Relaxed structures from a DFT study of the Σ9 (114)[1-10] symmetric tilt grain boundary in fcc Cu

They can include metastable forms and reference structures, such as a clean host or a free molecule. Learned potentials proposed many of the starting structures, and made any amorphous part.

One form of the boundary (Cu54), relaxed in r2SCAN:
{"group": "Pnnm", "cell": {"a": 10.727, "b": 22.992, "c": 2.528}, "sites": [["Cu", "2c", 0, 0.5, 0], ["Cu", "4g", 0.0054, 0.2516, 0.5], ["Cu", "4g", 0.0059, 0.8433, 0], ["Cu", "4g", 0.0539, 0.9337, 0.5], ["Cu", "4g", 0.054, 0.4056, 0.5], ["Cu", "4g", 0.1086, 0.6624, 0], ["Cu", "4g", 0.1188, 0.0217, 0], ["Cu", "4g", 0.1347, 0.3189, 0], ["Cu", "4g", 0.1598, 0.5627, 0.5], ["Cu", "4g", 0.1723, 0.1125, 0.5], ["Cu", "4g", 0.1826, 0.7762, 0], ["Cu", "4g", 0.1958, 0.2058, 0], ["Cu", "4g", 0.2155, 0.4694, 0], ["Cu", "4g", 0.2192, 0.8817, 0]]}

One form of the boundary (Cu58), relaxed in r2SCAN:
{"group": "Pnnm", "cell": {"a": 10.727, "b": 24.739, "c": 2.528}, "sites": [["Cu", "2a", 0, 0, 0], ["Cu", "4g", 0.0011, 0.3329, 0], ["Cu", "4g", 0.0513, 0.5731, 0.5], ["Cu", "4g", 0.0605, 0.0812, 0.5], ["Cu", "4g", 0.0727, 0.774, 0], ["Cu", "4g", 0.1054, 0.1647, 0], ["Cu", "4g", 0.1073, 0.4834, 0], ["Cu", "4g", 0.1074, 0.8719, 0], ["Cu", "4g", 0.1152, 0.2527, 0.5], ["Cu", "4g", 0.1632, 0.3956, 0.5], ["Cu", "4g", 0.1722, 0.9528, 0.5], ["Cu", "4g", 0.1934, 0.7088, 0.5], ["Cu", "4g", 0.2169, 0.6217, 0], ["Cu", "4g", 0.2307, 0.0362, 0], ["Cu", "4g", 0.2449, 0.3149, 0]]}

One form of the boundary (Cu56), relaxed in r2SCAN:
{"group": "Pnma", "cell": {"a": 23.871, "b": 2.528, "c": 10.727}, "sites": [["Cu", "4c", 0.0131, 0.25, 0.8053], ["Cu", "4c", 0.0239, 0.75, 0.4171], ["Cu", "4c", 0.0427, 0.25, 0.0259], ["Cu", "4c", 0.0672, 0.75, 0.6406], ["Cu", "4c", 0.0736, 0.25, 0.2513], ["Cu", "4c", 0.102, 0.75, 0.8571], ["Cu", "4c", 0.114, 0.25, 0.4722], ["Cu", "4c", 0.126, 0.75, 0.0866], ["Cu", "4c", 0.161, 0.75, 0.2976], ["Cu", "4c", 0.164, 0.25, 0.6934], ["Cu", "4c", 0.1849, 0.25, 0.9398], ["Cu", "4c", 0.2048, 0.75, 0.4998], ["Cu", "4c", 0.2272, 0.75, 0.1209], ["Cu", "4c", 0.2481, 0.75, 0.8094]]}

The boundary's supercell (Cu216), relaxed in r2SCAN:
216
Lattice="10.1135 0 0 5.0567 10.727 0 0 0 22.9923" pbc="T T T"
Cu 4.424 5.734 0.712
Cu 6.953 5.735 0.711
Cu 9.482 5.734 0.711
Cu 12.011 5.733 0.711
Cu 3.161 1.403 0.911
Cu 5.689 1.403 0.911
Cu 8.217 1.403 0.911
Cu 10.746 1.403 0.911
Cu 4.425 8.045 1.413
Cu 6.953 8.045 1.413
Cu 9.481 8.045 1.413
Cu 12.01 8.045 1.413
Cu 3.161 3.96 1.915
Cu 5.688 3.961 1.915
Cu 8.217 3.961 1.915
Cu 10.745 3.96 1.915
Cu 6.954 10.356 2.115
Cu 9.481 10.357 2.115
Cu 12.01 10.357 2.115
Cu 14.538 10.356 2.115
Cu 1.897 2.106 2.932
Cu 4.424 2.106 2.932
Cu 6.954 2.106 2.931
Cu 9.481 2.107 2.931
Cu 3.161 6.337 2.857
Cu 5.688 6.337 2.857
Cu 8.217 6.337 2.857
Cu 10.745 6.336 2.858
Cu 5.689 8.633 3.585
Cu 8.217 8.633 3.586
Cu 10.746 8.632 3.586
Cu 13.276 8.632 3.585
Cu 4.424 4.54 4
Cu 6.953 4.54 4.001
Cu 9.481 4.539 4
Cu 12.01 4.539 4
Cu 0.632 0.338 4.133
Cu 3.16 0.338 4.133
Cu 5.689 0.338 4.133
Cu 8.218 0.338 4.132
Cu 3.161 2.627 5.008
Cu 5.69 2.628 5.008
Cu 8.218 2.627 5.008
Cu 10.746 2.627 5.008
Cu 4.424 6.894 5.153
Cu 6.952 6.894 5.154
Cu 9.481 6.894 5.154
Cu 12.009 6.893 5.153
Cu 6.954 9.501 5.581
Cu 9.482 9.501 5.581
Cu 12.011 9.501 5.581
Cu 14.539 9.502 5.581
Cu 3.16 4.797 6.143
Cu 5.689 4.796 6.143
Cu 8.218 4.795 6.144
Cu 10.746 4.796 6.143
Cu 0.634 0.735 6.558
Cu 3.162 0.735 6.558
Cu 5.69 0.735 6.558
Cu 8.218 0.736 6.558
Cu 5.689 8.12 7.133
Cu 8.218 8.12 7.132
Cu 10.746 8.12 7.132
Cu 13.274 8.119 7.131
Cu 1.897 2.755 7.191
Cu 4.425 2.755 7.192
Cu 6.954 2.754 7.192
Cu 9.482 2.755 7.191
Cu 4.425 6.1 7.764
Cu 6.953 6.1 7.764
Cu 9.482 6.1 7.764
Cu 12.01 6.1 7.764
Cu 6.954 10.159 8.179
Cu 9.483 10.16 8.179
Cu 12.01 10.161 8.18
Cu 14.539 10.159 8.179
Cu 3.16 4.138 8.741
Cu 5.689 4.138 8.741
Cu 8.218 4.138 8.741
Cu 10.745 4.138 8.741
Cu 3.162 1.531 9.167
Cu 5.689 1.53 9.168
Cu 8.217 1.532 9.169
Cu 10.746 1.532 9.168
Cu 4.424 7.991 9.313
Cu 6.952 7.992 9.314
Cu 9.48 7.992 9.313
Cu 12.008 7.991 9.314
Cu 4.425 5.702 10.189
Cu 6.953 5.703 10.189
Cu 9.482 5.702 10.189
Cu 12.01 5.702 10.19
Cu 5.689 9.902 10.322
Cu 8.217 9.903 10.321
Cu 10.745 9.902 10.322
Cu 13.273 9.902 10.322
Cu 1.896 3.269 10.735
Cu 4.425 3.269 10.736
Cu 6.953 3.269 10.736
Cu 9.482 3.269 10.736
Cu 5.689 7.471 11.391
Cu 8.217 7.471 11.391
Cu 10.746 7.471 11.391
Cu 13.273 7.47 11.39
Cu 1.896 0.974 11.464
Cu 4.425 0.974 11.464
Cu 6.953 0.974 11.463
Cu 9.481 0.974 11.464
Cu 3.16 4.994 12.208
Cu 5.688 4.993 12.207
Cu 8.218 4.992 12.207
Cu 10.746 4.993 12.208
Cu 4.424 9.324 12.407
Cu 6.953 9.324 12.407
Cu 9.481 9.324 12.407
Cu 12.009 9.324 12.407
Cu 3.16 2.682 12.909
Cu 5.689 2.682 12.909
Cu 8.217 2.682 12.909
Cu 10.745 2.682 12.909
Cu 4.425 6.767 13.411
Cu 6.953 6.766 13.411
Cu 9.482 6.766 13.411
Cu 12.01 6.767 13.411
Cu 0.632 0.371 13.611
Cu 3.16 0.37 13.611
Cu 5.689 0.37 13.611
Cu 8.216 0.371 13.611
Cu 4.425 4.391 14.354
Cu 6.953 4.39 14.353
Cu 9.482 4.39 14.354
Cu 12.01 4.39 14.353
Cu 5.689 8.62 14.427
Cu 8.217 8.621 14.427
Cu 10.746 8.621 14.428
Cu 13.273 8.621 14.428
Cu 1.894 2.095 15.081
Cu 4.424 2.095 15.082
Cu 6.953 2.094 15.083
Cu 9.481 2.094 15.082
Cu 3.16 6.188 15.496
Cu 5.689 6.188 15.497
Cu 8.217 6.187 15.497
Cu 10.746 6.187 15.496
Cu 6.953 10.389 15.628
Cu 9.482 10.389 15.629
Cu 12.01 10.389 15.629
Cu 14.538 10.389 15.629
Cu 4.424 8.1 16.504
Cu 6.952 8.099 16.505
Cu 9.48 8.099 16.505
Cu 12.009 8.1 16.504
Cu 3.161 3.834 16.649
Cu 5.689 3.833 16.65
Cu 8.218 3.833 16.65
Cu 10.746 3.833 16.649
Cu 0.631 1.225 17.077
Cu 3.16 1.225 17.077
Cu 5.688 1.226 17.077
Cu 8.217 1.226 17.077
Cu 4.424 5.931 17.639
Cu 6.952 5.932 17.64
Cu 9.481 5.931 17.639
Cu 12.01 5.93 17.639
Cu 6.952 9.991 18.054
Cu 9.48 9.992 18.054
Cu 12.008 9.992 18.054
Cu 14.536 9.991 18.055
Cu 1.896 2.608 18.628
Cu 4.425 2.607 18.628
Cu 6.953 2.607 18.628
Cu 9.481 2.607 18.629
Cu 5.689 7.972 18.687
Cu 8.216 7.973 18.688
Cu 10.745 7.972 18.688
Cu 13.273 7.972 18.687
Cu 3.16 4.627 19.261
Cu 5.688 4.627 19.26
Cu 8.217 4.627 19.26
Cu 10.745 4.627 19.26
Cu 0.631 0.568 19.675
Cu 3.16 0.566 19.676
Cu 5.688 0.567 19.675
Cu 8.216 0.568 19.675
Cu 4.425 6.589 20.237
Cu 6.953 6.589 20.237
Cu 9.481 6.589 20.237
Cu 12.01 6.589 20.237
Cu 4.424 9.195 20.664
Cu 6.953 9.195 20.665
Cu 9.481 9.197 20.664
Cu 12.009 9.196 20.663
Cu 3.162 2.736 20.81
Cu 5.69 2.735 20.81
Cu 8.218 2.734 20.81
Cu 10.747 2.736 20.809
Cu 3.16 5.025 21.686
Cu 5.688 5.025 21.685
Cu 8.217 5.024 21.685
Cu 10.746 5.025 21.685
Cu 1.897 0.825 21.818
Cu 4.425 0.825 21.818
Cu 6.953 0.824 21.818
Cu 9.482 0.825 21.818
Cu 5.689 7.458 22.233
Cu 8.217 7.458 22.232
Cu 10.746 7.458 22.232
Cu 13.274 7.457 22.232
Cu 1.897 3.257 22.886
Cu 4.425 3.256 22.887
Cu 6.953 3.256 22.887
Cu 9.482 3.256 22.887
Cu 5.689 9.753 22.96
Cu 8.217 9.753 22.96
Cu 10.745 9.753 22.96
Cu 13.274 9.753 22.96

The cleaved cell (Cu54), relaxed in r2SCAN:
54
Lattice="2.5284 0 0 0 10.727 0 0 0 35.9923" pbc="T T F"
Cu 0.633 8.258 6.597
Cu 1.897 6.083 7.043
Cu 1.897 10.273 7.572
Cu 0.633 4.044 7.998
Cu 1.897 7.986 8.636
Cu 0.633 1.492 8.682
Cu 1.897 5.643 9.433
Cu 0.633 9.875 9.687
Cu 1.897 3.246 10.038
Cu 0.633 7.417 10.68
Cu 1.897 0.944 10.871
Cu 0.633 4.99 11.495
Cu 1.897 9.275 11.756
Cu 0.633 2.686 12.235
Cu 1.897 6.771 12.727
Cu 0.633 0.355 12.971
Cu 1.897 4.411 13.661
Cu 0.633 8.617 13.788
Cu 1.897 2.116 14.406
Cu 0.633 6.208 14.83
Cu 1.897 10.401 14.982
Cu 1.897 8.118 15.864
Cu 0.633 3.862 15.966
Cu 0.633 1.252 16.403
Cu 1.897 5.955 16.975
Cu 1.897 10.02 17.399
Cu 1.897 2.639 17.946
Cu 0.633 8.003 18.047
Cu 0.633 4.656 18.593
Cu 0.633 0.592 19.017
Cu 1.897 6.616 19.589
Cu 1.897 9.226 20.026
Cu 0.633 2.755 20.129
Cu 0.633 5.038 21.01
Cu 1.897 0.845 21.163
Cu 0.633 7.479 21.586
Cu 1.897 3.254 22.204
Cu 0.633 9.774 22.331
Cu 1.897 5.719 23.021
Cu 0.633 1.407 23.265
Cu 1.897 8.049 23.757
Cu 0.633 3.911 24.236
Cu 1.897 10.353 24.497
Cu 0.633 6.307 25.121
Cu 1.897 2.053 25.312
Cu 0.633 8.609 25.954
Cu 1.897 4.511 26.305
Cu 0.633 0.279 26.559
Cu 1.897 6.855 27.311
Cu 0.633 2.623 27.356
Cu 1.897 9.408 27.995
Cu 0.633 4.91 28.42
Cu 0.633 0.719 28.95
Cu 1.897 2.895 29.395

The cleaved cell (Cu54), relaxed in r2SCAN:
54
Lattice="2.5284 0 0 0 10.727 0 0 0 35.9923" pbc="T T F"
Cu 1.897 10.394 6.691
Cu 0.633 3.885 7.136
Cu 1.897 8.028 7.495
Cu 0.633 1.507 7.775
Cu 1.897 5.666 8.279
Cu 0.633 9.824 8.686
Cu 1.897 3.256 9.133
Cu 0.633 7.409 9.552
Cu 1.897 0.914 9.913
Cu 0.633 5.029 10.439
Cu 1.897 9.244 10.754
Cu 0.633 2.696 11.258
Cu 1.897 6.807 11.653
Cu 0.633 0.347 11.994
Cu 1.897 4.446 12.624
Cu 0.633 8.625 12.793
Cu 1.897 2.141 13.41
Cu 0.633 6.243 13.784
Cu 1.897 10.415 13.998
Cu 0.633 3.895 14.939
Cu 1.897 8.139 14.867
Cu 0.633 1.273 15.404
Cu 1.897 5.974 15.943
Cu 1.897 10.038 16.41
Cu 1.897 2.678 16.926
Cu 0.633 8.019 17.041
Cu 0.633 4.695 17.577
Cu 0.633 0.623 18.016
Cu 1.897 6.644 18.585
Cu 1.897 9.258 19.033
Cu 0.633 2.788 19.102
Cu 0.633 5.065 20.001
Cu 1.897 0.882 20.166
Cu 0.633 7.516 20.578
Cu 1.897 3.272 21.175
Cu 0.633 9.818 21.346
Cu 1.897 5.746 22.001
Cu 0.633 1.447 22.28
Cu 1.897 8.093 22.748
Cu 0.633 3.914 23.202
Cu 1.897 10.406 23.531
Cu 0.633 6.328 24.082
Cu 1.897 2.071 24.353
Cu 0.633 8.677 24.93
Cu 1.897 4.503 25.263
Cu 0.633 0.293 25.644
Cu 1.897 6.897 26.187
Cu 0.633 2.654 26.418
Cu 1.897 9.388 27.133
Cu 0.633 4.982 27.354
Cu 0.633 0.807 28.018
Cu 0.633 7.477 28.244
Cu 1.897 3.06 28.494
Cu 1.897 5.592 29.301
